Relaxed structures from a DFT study of Fe in place of Ga at the 180° domain wall on (10-10) in wurtzite GaN

They can include metastable forms and reference structures, such as a clean host or a free molecule. Learned potentials proposed many of the starting structures, and made any amorphous part.

The defect with the wall at one place (FeGa107N108, net moment 5 μB), relaxed in r2SCAN+rVV10:
216
Lattice="10.3488 0 0 0 9.5308 0 0.0003 1.5883 24.8542" pbc="T T T"
N 2.851 2.295 0.969
Ga 4.831 2.295 0.978
N 8.025 2.295 0.969
Ga 10.005 2.295 0.979
N 2.851 5.472 0.969
Ga 4.831 5.472 0.978
N 8.025 5.472 0.969
Ga 10.005 5.472 0.98
N 2.851 8.649 0.968
Ga 4.831 8.649 0.978
N 8.025 8.648 0.969
Ga 10.005 8.649 0.979
Ga 2.224 0.706 1.847
Ga 7.398 0.706 1.847
Ga 2.224 3.883 1.847
Ga 7.398 3.883 1.847
Ga 2.224 7.06 1.847
Ga 7.398 7.06 1.848
N 0.283 0.706 1.864
N 5.457 0.706 1.864
N 0.283 3.883 1.865
N 5.458 3.883 1.864
N 0.283 7.06 1.865
N 5.457 7.06 1.864
N 2.861 0.706 3.692
Ga 4.808 0.706 3.703
N 8.036 0.706 3.692
Ga 9.983 0.706 3.703
N 2.861 3.883 3.692
Ga 4.808 3.883 3.703
N 8.036 3.883 3.692
Ga 9.983 3.883 3.704
N 2.861 7.06 3.692
Ga 4.808 7.06 3.703
N 8.036 7.06 3.692
Ga 9.983 7.06 3.703
N 0.274 2.295 4.611
Ga 2.221 2.295 4.599
N 5.448 2.295 4.611
Ga 7.395 2.295 4.599
N 0.274 5.472 4.611
Ga 2.221 5.472 4.599
N 5.449 5.472 4.611
Ga 7.395 5.472 4.599
N 0.274 8.649 4.611
Ga 2.221 8.649 4.599
N 5.449 8.649 4.611
Ga 7.396 8.649 4.599
N 2.871 2.295 6.439
N 8.045 2.295 6.439
N 2.871 5.472 6.438
N 8.045 5.472 6.439
N 2.871 8.649 6.439
N 8.045 8.649 6.439
Ga 4.812 2.295 6.455
Ga 9.986 2.295 6.455
Ga 4.811 5.472 6.455
Ga 9.986 5.471 6.455
Ga 4.811 8.649 6.456
Ga 9.986 8.649 6.455
N 0.264 0.706 7.334
Ga 2.244 0.706 7.324
N 5.439 0.706 7.335
Ga 7.418 0.706 7.325
N 0.265 3.883 7.334
Ga 2.244 3.883 7.324
N 5.439 3.883 7.334
Ga 7.418 3.883 7.324
N 0.264 7.06 7.333
Ga 2.244 7.06 7.324
N 5.438 7.06 7.334
Ga 7.418 7.06 7.324
Ga 0.332 0.706 9.276
N 2.311 0.706 9.267
Ga 5.506 0.706 9.277
N 7.485 0.706 9.267
Ga 0.331 3.883 9.276
N 2.311 3.883 9.267
Ga 5.506 3.883 9.276
N 7.485 3.883 9.267
Ga 0.332 7.06 9.275
N 2.311 7.06 9.266
Ga 5.506 7.06 9.276
N 7.485 7.06 9.267
Ga 2.937 2.295 10.147
Ga 8.112 2.295 10.147
Ga 2.937 5.472 10.147
Ga 8.112 5.472 10.147
Ga 2.937 8.648 10.147
Ga 8.112 8.649 10.147
N 4.879 2.295 10.163
N 10.053 2.295 10.162
N 4.878 5.472 10.162
N 10.053 5.472 10.161
N 4.878 8.649 10.162
N 10.053 8.648 10.161
Ga 0.355 2.295 11.999
N 2.301 2.295 11.991
Ga 5.53 2.295 12
N 7.476 2.295 11.991
Ga 0.356 5.473 11.997
N 2.301 5.472 11.991
Ga 5.529 5.472 11.999
N 7.475 5.472 11.991
Ga 0.355 8.647 11.997
N 2.301 8.648 11.99
Ga 5.529 8.648 11.999
N 7.475 8.648 11.99
Ga 2.937 3.883 12.905
N 4.887 3.883 12.909
Ga 8.112 3.884 12.905
N 10.062 3.885 12.905
Ga 2.937 7.06 12.906
N 4.887 7.06 12.909
Ga 8.111 7.06 12.905
N 10.061 7.06 12.908
Ga 2.936 10.236 12.905
N 4.887 10.237 12.909
Ga 8.111 10.236 12.906
N 10.061 10.235 12.905
Ga 0.352 3.885 14.741
N 2.3 3.883 14.742
Ga 5.525 3.884 14.744
N 7.474 3.885 14.742
Ga 0.351 7.06 14.744
N 2.3 7.06 14.743
Ga 5.525 7.06 14.744
N 7.474 7.06 14.742
Ga 0.351 10.234 14.741
N 2.3 10.237 14.742
Ga 5.525 10.236 14.744
N 7.473 10.235 14.742
N 10.055 2.295 15.642
Ga 2.938 2.295 15.657
N 4.888 2.295 15.659
Ga 8.108 2.295 15.657
Ga 2.937 5.471 15.659
N 4.886 5.472 15.661
Ga 8.112 5.472 15.659
N 10.062 5.471 15.66
Ga 2.937 8.648 15.659
N 4.886 8.648 15.661
Ga 8.112 8.648 15.659
N 10.061 8.648 15.66
Fe 0.345 2.295 17.496
N 2.309 2.294 17.495
Ga 5.521 2.294 17.496
N 7.473 2.295 17.494
Ga 0.351 5.472 17.494
N 2.3 5.472 17.494
Ga 5.524 5.472 17.495
N 7.473 5.473 17.493
Ga 0.351 8.646 17.494
N 2.3 8.647 17.495
Ga 5.524 8.647 17.495
N 7.473 8.647 17.494
Ga 2.938 3.885 18.412
N 4.888 3.885 18.414
Ga 8.107 3.885 18.412
N 10.054 3.899 18.424
Ga 2.938 7.059 18.412
N 4.887 7.06 18.413
Ga 8.114 7.06 18.411
N 10.063 7.059 18.412
Ga 2.939 10.234 18.412
N 4.889 10.235 18.414
Ga 8.109 10.235 18.412
N 10.055 10.221 18.423
N 2.3 3.884 20.247
N 7.472 3.883 20.249
Ga 0.349 7.06 20.25
N 2.3 7.06 20.247
Ga 5.524 7.06 20.25
N 7.475 7.06 20.246
N 2.3 10.236 20.248
N 7.473 10.237 20.249
Ga 0.35 3.884 20.254
Ga 5.523 3.883 20.251
Ga 0.35 10.236 20.254
Ga 5.523 10.237 20.251
Ga 2.942 2.294 21.157
N 4.887 2.294 21.166
Ga 8.116 2.294 21.158
N 10.062 2.295 21.166
Ga 2.942 5.472 21.158
N 4.888 5.472 21.166
Ga 8.117 5.471 21.157
N 10.063 5.473 21.17
Ga 2.942 8.647 21.157
N 4.888 8.648 21.166
Ga 8.117 8.648 21.157
N 10.063 8.646 21.169
Ga 0.35 2.294 23.011
N 2.291 2.295 22.994
Ga 5.524 2.294 23.01
N 7.465 2.294 22.994
Ga 0.35 5.472 23.012
N 2.292 5.471 22.995
Ga 5.525 5.471 23.01
N 7.466 5.472 22.994
Ga 0.351 8.648 23.012
N 2.292 8.648 22.994
Ga 5.525 8.648 23.01
N 7.466 8.648 22.994
Ga 2.919 3.883 23.88
N 4.898 3.883 23.889
Ga 8.093 3.883 23.88
N 10.072 3.883 23.89
Ga 2.92 7.06 23.881
N 4.899 7.06 23.89
Ga 8.093 7.06 23.881
N 10.073 7.06 23.892
Ga 2.919 10.237 23.88
N 4.898 10.237 23.89
Ga 8.093 10.237 23.88
N 10.073 10.237 23.89

The defect with the wall at one place (FeGa107N108, net moment 5 μB), relaxed in r2SCAN+rVV10:
216
Lattice="10.3488 0 0 0 9.5308 0 0.0003 1.5883 24.8542" pbc="T T T"
N 2.859 2.294 0.971
Ga 4.838 2.294 0.981
N 8.033 2.294 0.971
Ga 10.012 2.294 0.979
N 2.859 5.471 0.972
Ga 4.838 5.471 0.981
N 8.033 5.471 0.971
Ga 10.012 5.471 0.981
N 2.859 8.648 0.972
Ga 4.838 8.648 0.981
N 8.033 8.648 0.971
Ga 10.013 8.648 0.981
N 0.291 0.706 1.865
Ga 2.232 0.706 1.851
N 5.466 0.706 1.867
Ga 7.406 0.706 1.851
N 0.291 3.882 1.865
Ga 2.232 3.882 1.851
N 5.465 3.882 1.867
Ga 7.406 3.882 1.851
N 0.291 7.059 1.866
Ga 2.232 7.059 1.852
N 5.466 7.059 1.867
Ga 7.407 7.059 1.851
N 2.869 0.706 3.695
Ga 4.814 0.706 3.704
N 8.043 0.706 3.695
Ga 9.988 0.707 3.701
N 2.869 3.882 3.695
Ga 4.814 3.882 3.704
N 8.043 3.882 3.695
Ga 9.988 3.881 3.701
N 2.868 7.059 3.696
Ga 4.814 7.059 3.704
N 8.043 7.059 3.695
Ga 9.989 7.059 3.704
N 0.282 2.294 4.613
Ga 2.233 2.294 4.61
N 5.457 2.294 4.614
Ga 7.407 2.294 4.61
N 0.282 5.468 4.609
Ga 2.232 5.471 4.61
N 5.457 5.471 4.613
Ga 7.407 5.47 4.609
Ga 2.232 8.648 4.61
N 5.457 8.648 4.613
Ga 7.407 8.648 4.609
N 0.282 8.65 4.609
N 2.869 2.294 6.447
Ga 4.818 2.294 6.449
N 8.044 2.294 6.447
Ga 9.993 2.294 6.448
N 2.87 5.469 6.446
Ga 4.819 5.47 6.448
N 8.044 5.47 6.446
Ga 9.992 5.468 6.446
N 2.87 8.649 6.446
Ga 4.819 8.649 6.448
N 8.044 8.648 6.446
Ga 9.992 8.65 6.446
N 0.289 7.059 7.345
N 0.282 0.706 7.364
Ga 2.232 0.706 7.364
N 5.457 0.706 7.365
Ga 7.407 0.705 7.364
N 0.282 3.882 7.364
Ga 2.232 3.882 7.364
N 5.457 3.882 7.365
Ga 7.407 3.882 7.364
Ga 2.236 7.059 7.362
N 5.455 7.059 7.363
Ga 7.405 7.059 7.361
N 2.871 0.707 9.198
Ga 4.82 0.706 9.2
N 8.044 0.706 9.199
Ga 9.993 0.707 9.199
N 2.871 3.881 9.198
Ga 4.819 3.881 9.2
N 8.044 3.882 9.199
Ga 9.993 3.881 9.199
N 2.872 7.059 9.199
Ga 4.823 7.059 9.2
N 8.033 7.059 9.199
Fe 9.996 7.059 9.2
N 0.281 2.294 10.117
Ga 2.23 2.294 10.115
N 5.457 2.294 10.117
Ga 7.406 2.294 10.116
N 0.289 5.455 10.127
Ga 2.235 5.469 10.116
N 5.455 5.469 10.118
Ga 7.405 5.468 10.117
Ga 2.236 8.65 10.116
N 5.455 8.649 10.118
N 0.289 8.663 10.127
Ga 7.405 8.65 10.117
N 2.869 2.294 11.95
Ga 4.82 2.294 11.954
N 8.045 2.294 11.951
Ga 9.995 2.294 11.954
N 2.871 5.471 11.953
Ga 4.821 5.471 11.955
N 8.044 5.47 11.952
Ga 9.994 5.469 11.958
N 2.871 8.648 11.953
Ga 4.821 8.648 11.955
N 8.044 8.649 11.952
Ga 9.994 8.649 11.958
N 0.281 3.88 12.874
Ga 2.227 3.882 12.861
N 5.456 3.882 12.87
Ga 7.402 3.881 12.862
N 0.282 7.059 12.871
Ga 2.227 7.059 12.861
N 5.456 7.059 12.87
Ga 7.402 7.059 12.861
N 0.281 10.238 12.874
Ga 2.227 10.236 12.861
N 5.456 10.237 12.87
Ga 7.402 10.237 12.861
N 2.878 3.882 14.698
Ga 4.819 3.882 14.714
N 8.053 3.882 14.698
Ga 9.993 3.882 14.716
N 2.879 7.059 14.698
Ga 4.819 7.059 14.714
N 8.053 7.059 14.698
Ga 9.994 7.059 14.715
N 2.878 10.236 14.698
Ga 4.819 10.236 14.714
N 8.053 10.236 14.698
Ga 9.993 10.237 14.716
N 0.271 2.294 15.596
Ga 2.251 2.294 15.585
N 5.446 2.294 15.594
Ga 7.425 2.294 15.585
N 0.271 5.471 15.595
Ga 2.251 5.471 15.584
N 5.446 5.471 15.594
Ga 7.425 5.471 15.584
N 0.272 8.648 15.595
Ga 2.251 8.648 15.584
N 5.446 8.648 15.594
Ga 7.425 8.648 15.584
Ga 0.34 2.294 17.538
N 2.319 2.294 17.527
Ga 5.513 2.294 17.537
N 7.493 2.294 17.527
Ga 0.339 5.471 17.537
N 2.319 5.471 17.527
Ga 5.513 5.471 17.536
N 7.493 5.471 17.526
Ga 0.339 8.648 17.537
N 2.319 8.648 17.527
Ga 5.513 8.648 17.536
N 7.493 8.648 17.526
Ga 2.946 3.882 18.406
N 4.887 3.882 18.423
Ga 8.12 3.882 18.405
N 10.061 3.883 18.423
Ga 2.946 7.059 18.405
N 4.887 7.059 18.422
Ga 8.12 7.059 18.405
N 10.061 7.059 18.423
Ga 2.946 10.236 18.406
N 4.887 10.236 18.423
Ga 8.12 10.236 18.405
N 10.061 10.236 18.423
Ga 0.362 3.882 20.262
N 2.309 3.882 20.25
Ga 5.536 3.883 20.262
N 7.483 3.882 20.25
Ga 0.362 7.059 20.262
N 2.309 7.059 20.25
Ga 5.536 7.059 20.261
N 7.483 7.059 20.25
Ga 0.362 10.236 20.262
N 2.309 10.236 20.25
Ga 5.536 10.236 20.262
N 7.483 10.236 20.25
Ga 2.949 2.294 21.158
N 4.896 2.294 21.169
Ga 8.123 2.294 21.158
N 10.07 2.294 21.169
Ga 2.949 5.471 21.158
N 4.896 5.471 21.169
Ga 8.123 5.471 21.158
N 10.07 5.471 21.169
Ga 2.949 8.648 21.158
N 4.896 8.648 21.169
Ga 8.123 8.648 21.158
N 10.07 8.648 21.169
Ga 0.359 2.294 23.014
N 2.299 2.294 22.997
Ga 5.533 2.294 23.014
N 7.474 2.294 22.997
Ga 0.359 5.471 23.014
N 2.299 5.471 22.997
Ga 5.533 5.471 23.014
N 7.474 5.471 22.997
Ga 0.359 8.648 23.014
N 2.299 8.648 22.997
Ga 5.533 8.648 23.014
N 7.474 8.648 22.997
Ga 2.926 3.882 23.883
N 4.906 3.882 23.892
Ga 8.101 3.882 23.882
N 10.08 3.882 23.891
Ga 2.926 7.059 23.883
N 4.906 7.059 23.893
Ga 8.101 7.059 23.883
N 10.08 7.059 23.892
Ga 2.926 10.236 23.883
N 4.906 10.236 23.893
Ga 8.101 10.236 23.883
N 10.08 10.236 23.892

The defect with the wall at one place (FeGa107N108, net moment 5 μB), relaxed in r2SCAN+rVV10:
216
Lattice="10.3488 0 0 0 9.5308 0 0.0003 1.5883 24.8542" pbc="T T T"
N 2.85 2.295 0.967
Ga 4.83 2.295 0.977
N 8.024 2.295 0.968
Ga 10.004 2.295 0.977
N 2.85 5.472 0.967
Ga 4.83 5.472 0.977
N 8.024 5.472 0.967
Ga 10.004 5.472 0.977
N 2.85 8.649 0.967
Ga 4.829 8.649 0.977
N 8.024 8.649 0.967
Ga 10.004 8.649 0.977
Ga 2.223 0.707 1.846
Ga 7.397 0.707 1.846
Ga 2.223 3.884 1.845
Ga 7.397 3.884 1.846
Ga 2.223 7.061 1.846
Ga 7.397 7.06 1.846
N 0.282 0.706 1.863
N 5.456 0.707 1.863
N 0.282 3.884 1.862
N 5.457 3.884 1.862
N 0.282 7.06 1.863
N 5.456 7.06 1.863
N 2.86 0.706 3.691
Ga 4.807 0.706 3.702
N 8.034 0.707 3.691
Ga 9.982 0.707 3.702
N 2.86 3.884 3.69
Ga 4.807 3.884 3.701
N 8.034 3.883 3.69
Ga 9.981 3.883 3.701
N 2.86 7.06 3.691
Ga 4.807 7.06 3.702
N 8.034 7.06 3.691
Ga 9.981 7.061 3.702
N 0.273 2.295 4.608
Ga 2.22 2.295 4.598
N 5.447 2.295 4.609
Ga 7.394 2.295 4.598
N 0.273 5.471 4.608
Ga 2.22 5.472 4.598
N 5.447 5.472 4.609
Ga 7.394 5.472 4.598
N 0.273 8.649 4.609
Ga 2.22 8.649 4.598
N 5.448 8.649 4.609
Ga 7.395 8.649 4.598
N 2.87 2.296 6.437
N 8.044 2.295 6.437
N 2.87 5.471 6.437
N 8.044 5.472 6.437
N 2.87 8.649 6.437
N 8.044 8.649 6.438
Ga 4.811 2.295 6.454
Ga 9.985 2.296 6.452
Ga 4.81 5.471 6.454
Ga 9.985 5.471 6.452
Ga 4.811 8.649 6.454
Ga 9.985 8.649 6.455
N 0.265 0.708 7.328
Ga 2.244 0.707 7.322
N 5.438 0.707 7.333
Ga 7.417 0.707 7.324
N 0.263 3.883 7.332
Ga 2.243 3.883 7.323
N 5.438 3.883 7.333
Ga 7.417 3.883 7.323
N 0.265 7.058 7.328
Ga 2.244 7.06 7.322
N 5.437 7.06 7.332
Ga 7.417 7.06 7.323
Ga 0.331 0.709 9.272
N 2.31 0.707 9.265
Ga 5.504 0.708 9.275
N 7.483 0.708 9.266
Ga 0.33 3.883 9.275
N 2.309 3.883 9.267
Ga 5.504 3.884 9.275
N 7.484 3.883 9.266
Ga 0.331 7.058 9.271
N 2.311 7.06 9.265
Ga 5.504 7.059 9.274
N 7.482 7.059 9.266
Ga 2.936 2.295 10.146
Ga 8.11 2.295 10.147
Ga 2.936 5.472 10.146
Ga 8.11 5.472 10.147
Ga 2.938 8.649 10.143
Ga 8.108 8.649 10.144
N 10.046 8.648 10.14
N 4.877 2.295 10.162
N 10.052 2.295 10.162
N 4.876 5.472 10.162
N 10.052 5.472 10.162
N 4.879 8.649 10.16
Ga 0.355 2.296 11.999
N 2.3 2.295 11.991
Ga 5.528 2.296 11.999
N 7.473 2.296 11.99
Ga 0.355 5.47 11.999
N 2.3 5.471 11.991
Ga 5.527 5.471 11.999
N 7.472 5.47 11.99
Fe 0.351 8.648 11.998
N 2.312 8.649 11.991
Ga 5.525 8.649 12
N 7.472 8.649 11.991
Ga 2.936 3.883 12.907
N 4.886 3.883 12.91
Ga 8.111 3.884 12.906
N 10.061 3.883 12.909
N 10.053 7.044 12.92
Ga 2.936 7.058 12.908
N 4.887 7.059 12.911
Ga 8.105 7.058 12.908
Ga 2.937 10.24 12.908
N 4.888 10.239 12.911
Ga 8.106 10.239 12.908
N 10.054 10.252 12.92
Ga 0.35 3.883 14.745
N 2.299 3.883 14.744
Ga 5.526 3.883 14.745
N 7.475 3.883 14.743
Ga 0.351 7.059 14.749
N 2.3 7.06 14.744
Ga 5.524 7.06 14.747
N 7.472 7.061 14.745
Ga 0.351 10.238 14.749
N 2.3 10.238 14.744
Ga 5.525 10.238 14.747
N 7.473 10.237 14.745
Ga 2.937 2.296 15.661
N 4.887 2.296 15.662
Ga 8.112 2.295 15.661
N 10.061 2.297 15.666
Ga 2.937 5.471 15.661
N 4.886 5.471 15.662
Ga 8.112 5.472 15.661
N 10.062 5.47 15.666
Ga 2.937 8.649 15.661
N 4.886 8.649 15.662
Ga 8.111 8.649 15.662
N 10.061 8.649 15.663
Ga 0.35 2.296 17.499
N 2.3 2.295 17.496
Ga 5.525 2.295 17.497
N 7.474 2.295 17.496
Ga 0.35 5.471 17.499
N 2.3 5.472 17.496
Ga 5.525 5.472 17.497
N 7.474 5.472 17.496
Ga 0.35 8.649 17.498
N 2.3 8.649 17.495
Ga 5.524 8.649 17.497
N 7.474 8.649 17.496
Ga 2.938 3.883 18.412
N 4.887 3.883 18.413
Ga 8.112 3.883 18.412
N 10.061 3.883 18.416
Ga 2.938 7.06 18.412
N 4.887 7.06 18.413
Ga 8.112 7.06 18.412
N 10.061 7.06 18.414
Ga 2.938 10.237 18.411
N 4.887 10.237 18.413
Ga 8.112 10.237 18.412
N 10.061 10.237 18.414
N 2.299 3.883 20.247
Ga 5.523 3.884 20.25
N 7.473 3.883 20.247
N 2.299 7.06 20.247
Ga 5.523 7.06 20.25
N 7.473 7.06 20.247
N 2.299 10.237 20.247
Ga 5.523 10.237 20.25
N 7.474 10.237 20.247
Ga 0.349 3.883 20.251
Ga 0.349 7.06 20.25
Ga 0.349 10.237 20.25
Ga 2.942 2.295 21.157
N 4.887 2.295 21.165
Ga 8.116 2.295 21.157
N 10.062 2.295 21.165
Ga 2.942 5.472 21.157
N 4.887 5.472 21.165
Ga 8.116 5.472 21.157
N 10.062 5.472 21.165
Ga 2.942 8.649 21.156
N 4.888 8.649 21.165
Ga 8.116 8.649 21.156
N 10.062 8.649 21.165
Ga 0.349 2.295 23.009
N 2.29 2.295 22.993
Ga 5.523 2.295 23.009
N 7.464 2.295 22.993
Ga 0.349 5.472 23.009
N 2.29 5.472 22.993
Ga 5.523 5.472 23.009
N 7.464 5.472 22.993
Ga 0.349 8.649 23.009
N 2.29 8.649 22.993
Ga 5.524 8.649 23.009
N 7.465 8.649 22.993
Ga 2.917 3.883 23.879
N 4.896 3.883 23.888
Ga 8.092 3.883 23.879
N 10.071 3.883 23.888
Ga 2.918 7.06 23.879
N 4.897 7.06 23.889
Ga 8.092 7.06 23.879
N 10.071 7.06 23.888
Ga 2.918 10.237 23.879
N 4.897 10.237 23.889
Ga 8.092 10.237 23.879
N 10.071 10.237 23.889

The defect with the wall at one place (FeGa107N108, net moment 5 μB), relaxed in r2SCAN+rVV10:
216
Lattice="10.3488 0 0 0 9.5308 0 0.0003 1.5883 24.8542" pbc="T T T"
N 2.85 2.295 0.968
Ga 4.829 2.295 0.977
N 8.024 2.295 0.967
Ga 10.004 2.295 0.976
N 2.85 5.472 0.968
Ga 4.829 5.472 0.977
N 8.024 5.472 0.967
Ga 10.004 5.472 0.976
N 2.85 8.649 0.968
Ga 4.829 8.649 0.977
N 8.024 8.649 0.967
Ga 10.004 8.649 0.976
Ga 2.223 0.706 1.847
Ga 7.397 0.706 1.847
Ga 2.223 3.883 1.847
Ga 7.397 3.883 1.846
Ga 2.223 7.06 1.847
Ga 7.397 7.06 1.847
N 0.282 0.706 1.862
N 5.456 0.706 1.863
N 0.282 3.883 1.861
N 5.456 3.883 1.863
N 0.282 7.06 1.862
N 5.456 7.06 1.863
N 2.859 0.706 3.691
Ga 4.805 0.706 3.7
N 8.033 0.706 3.691
Ga 9.979 0.706 3.699
N 2.859 3.883 3.691
Ga 4.805 3.883 3.7
N 8.033 3.883 3.69
Ga 9.979 3.883 3.697
N 2.859 7.06 3.691
Ga 4.805 7.06 3.7
N 8.033 7.06 3.691
Ga 9.979 7.06 3.699
N 0.272 2.296 4.606
Ga 2.222 2.295 4.605
N 5.446 2.295 4.61
Ga 7.396 2.295 4.604
N 0.272 5.471 4.606
Ga 2.222 5.472 4.605
N 5.446 5.472 4.61
Ga 7.396 5.472 4.604
N 0.272 8.649 4.607
Ga 2.222 8.649 4.605
N 5.446 8.649 4.61
Ga 7.397 8.649 4.604
N 2.859 2.295 6.443
Ga 4.809 2.295 6.447
N 8.033 2.295 6.442
Ga 9.983 2.297 6.442
N 2.859 5.472 6.443
Ga 4.809 5.472 6.447
N 8.033 5.472 6.442
Ga 9.983 5.469 6.442
N 2.859 8.649 6.443
Ga 4.809 8.649 6.447
N 8.033 8.649 6.442
Ga 9.983 8.649 6.444
N 0.271 0.71 7.352
Ga 2.217 0.706 7.352
N 5.444 0.706 7.362
Ga 7.39 0.706 7.351
N 0.271 3.883 7.359
Ga 2.217 3.883 7.351
N 5.446 3.883 7.361
Ga 7.391 3.883 7.351
N 0.271 7.057 7.352
Ga 2.217 7.06 7.352
N 5.444 7.06 7.362
Ga 7.39 7.06 7.351
N 2.865 0.705 9.192
Ga 4.809 0.705 9.207
N 8.043 0.707 9.188
Ga 9.983 0.713 9.194
N 2.869 3.883 9.189
Ga 4.81 3.883 9.206
N 8.043 3.883 9.188
Ga 9.984 3.883 9.204
N 2.865 7.061 9.192
Ga 4.809 7.062 9.207
N 8.043 7.06 9.188
Ga 9.982 7.053 9.194
N 0.262 2.295 10.083
Ga 2.242 2.295 10.076
N 5.436 2.294 10.086
Ga 7.416 2.295 10.075
N 0.262 5.471 10.083
Ga 2.242 5.471 10.076
N 5.435 5.472 10.086
Ga 7.416 5.472 10.075
N 0.256 8.649 10.059
Ga 2.234 8.649 10.079
N 5.439 8.649 10.086
Ga 7.42 8.649 10.078
Ga 0.331 2.298 12.027
N 2.311 2.296 12.018
Ga 5.505 2.295 12.028
N 7.485 2.295 12.017
Ga 0.331 5.469 12.027
N 2.311 5.47 12.018
Ga 5.505 5.471 12.028
N 7.484 5.471 12.017
Fe 0.328 8.649 12.013
N 2.327 8.649 12.017
Ga 5.501 8.649 12.028
N 7.484 8.649 12.021
Ga 2.938 3.883 12.9
N 4.878 3.883 12.915
Ga 8.113 3.883 12.899
N 10.053 3.883 12.915
N 10.053 7.044 12.924
Ga 2.937 7.054 12.903
N 4.878 7.059 12.916
Ga 8.114 7.059 12.9
Ga 2.937 10.243 12.903
N 4.878 10.238 12.916
Ga 8.114 10.238 12.9
N 10.054 10.253 12.924
N 2.301 3.883 14.744
N 7.477 3.883 14.743
N 2.302 7.059 14.745
N 7.476 7.06 14.744
N 2.302 10.238 14.746
N 7.476 10.237 14.744
Ga 0.355 3.883 14.752
Ga 5.531 3.883 14.752
Ga 0.356 7.059 14.755
Ga 5.531 7.06 14.753
Ga 0.356 10.238 14.755
Ga 5.531 10.237 14.753
Ga 2.938 2.296 15.66
N 4.888 2.295 15.662
Ga 8.113 2.295 15.659
N 10.063 2.296 15.667
Ga 2.938 5.471 15.66
N 4.888 5.471 15.662
Ga 8.113 5.472 15.659
N 10.063 5.47 15.667
Ga 2.938 8.649 15.659
N 4.888 8.649 15.662
Ga 8.113 8.649 15.659
N 10.063 8.649 15.663
Ga 0.352 2.296 17.5
N 2.302 2.295 17.497
Ga 5.527 2.295 17.498
N 7.476 2.295 17.495
Ga 0.352 5.471 17.5
N 2.301 5.471 17.497
Ga 5.527 5.471 17.498
N 7.476 5.471 17.495
Ga 0.352 8.649 17.498
N 2.301 8.649 17.496
Ga 5.527 8.649 17.498
N 7.476 8.649 17.495
Ga 2.94 3.883 18.412
N 4.889 3.883 18.414
Ga 8.114 3.883 18.411
N 10.063 3.883 18.416
Ga 2.939 7.06 18.411
N 4.888 7.06 18.413
Ga 8.114 7.06 18.411
N 10.063 7.06 18.414
Ga 2.939 10.237 18.411
N 4.888 10.237 18.413
Ga 8.114 10.237 18.411
N 10.063 10.237 18.414
N 2.3 3.883 20.247
N 7.475 3.883 20.247
N 2.3 7.06 20.247
Ga 5.524 7.06 20.25
N 7.475 7.06 20.247
N 2.3 10.237 20.247
Ga 5.524 10.237 20.25
N 7.475 10.237 20.246
Ga 0.35 3.883 20.252
Ga 5.524 3.883 20.25
Ga 0.35 7.06 20.25
Ga 0.35 10.237 20.25
Ga 2.943 2.295 21.156
N 4.888 2.295 21.165
Ga 8.117 2.295 21.156
N 10.063 2.294 21.165
Ga 2.942 5.472 21.156
N 4.888 5.472 21.165
Ga 8.117 5.472 21.156
N 10.063 5.472 21.165
Ga 2.942 8.649 21.156
N 4.888 8.649 21.165
Ga 8.117 8.649 21.156
N 10.063 8.649 21.165
Ga 0.35 2.295 23.009
N 2.291 2.295 22.993
Ga 5.524 2.295 23.009
N 7.465 2.295 22.993
Ga 0.35 5.472 23.009
N 2.291 5.472 22.993
Ga 5.524 5.472 23.009
N 7.465 5.472 22.993
Ga 0.35 8.649 23.009
N 2.291 8.649 22.993
Ga 5.524 8.649 23.009
N 7.465 8.649 22.993
Ga 2.918 3.883 23.879
N 4.897 3.883 23.889
Ga 8.092 3.883 23.879
N 10.072 3.883 23.888
Ga 2.918 7.06 23.879
N 4.898 7.06 23.889
Ga 8.092 7.06 23.879
N 10.072 7.06 23.888
Ga 2.918 10.237 23.879
N 4.898 10.237 23.889
Ga 8.092 10.237 23.879
N 10.072 10.237 23.889
